Orthorhombic K2Cu2SSe from first principles

This crystal was built from Cs2Cu2SSe (Amm2; itself a constructed crystal) by replacing Cs by K.

We optimised the atoms and lattice with plane-wave r2SCAN in our DFT code, keeping the symmetry. We then ran the hybrid HSE06 (our DFT code) and the hybrid HISS+SOC (our DFT code) on the result. For comparison we relaxed it with PBEsol (our DFT code).

Computing times, on virtual CPUs of a shared AMD EPYC server
Method | k-points | One run
r2SCAN (our DFT code) | 5×5×5 | 55 s on 1 CPU
PBEsol (our DFT code) | 5×5×5 | 33 s on 1 CPU
r2SCAN+D3(BJ)-ATM (our DFT code) | 5×5×5 | 30 s on 1 CPU
TASK (VASP) | 5×5×5 | not given
HSE06 (our DFT code) | 3×3×3 | 41 s on 1 CPU
HISS+SOC (our DFT code) | 3×3×3 | 2.8 min on 2 CPUs
One run is the wall time to compute the 6-atom cell from scratch, at fixed geometry with those k-points, plus any analysis of its bands, orbitals and charges, which differs between methods.

The formation energy's elemental references include the S8 molecule. HISS is a doubly range-separated hybrid on PBE, with exact exchange only at middle range.

The crystal is orthorhombic (Amm2). Its primitive cell in POSCAR format:
K2Cu2SSe
1.0
4.9158 0 0
0 2.4074 7.2408
0 -2.4074 7.2408
S Cu Se K
1 2 1 2
Direct
0.5 0.4843 0.4843
0.7491 0.3625 0.3625
0.2509 0.3625 0.3625
0 0.2308 0.2308
0 0.0045 0.0045
0.5 0.7062 0.7062

At 0 K, r2SCAN finds no imaginary vibration at the zone centre.

Property | Method and value
Band gap (eV) | r2SCAN gives 1.72, HSE06 gives 2.59, PBEsol gives 1.39, HISS+SOC gives 2.96
Formation energy (eV/atom) | r2SCAN gives −0.848, PBEsol gives −0.684
Volume per atom (Å³) | r2SCAN gives 28.56, PBEsol gives 28.04
Mean static permittivity | r2SCAN gives 7.7, PBEsol gives 8.9
Bulk modulus (GPa) | PBEsol gives 19
Harmonic-mean electron mass (m_e) | r2SCAN gives 0.377, PBEsol gives 0.344
Mean electronic permittivity | r2SCAN gives 4.27, PBEsol gives 4.81
Shear modulus (GPa) | PBEsol gives 9
Debye temperature from elasticity (K) | PBEsol gives 187
Highest TO phonon at Γ (cm⁻¹) | r2SCAN gives 409, PBEsol gives 416

In r2SCAN the gap is indirect.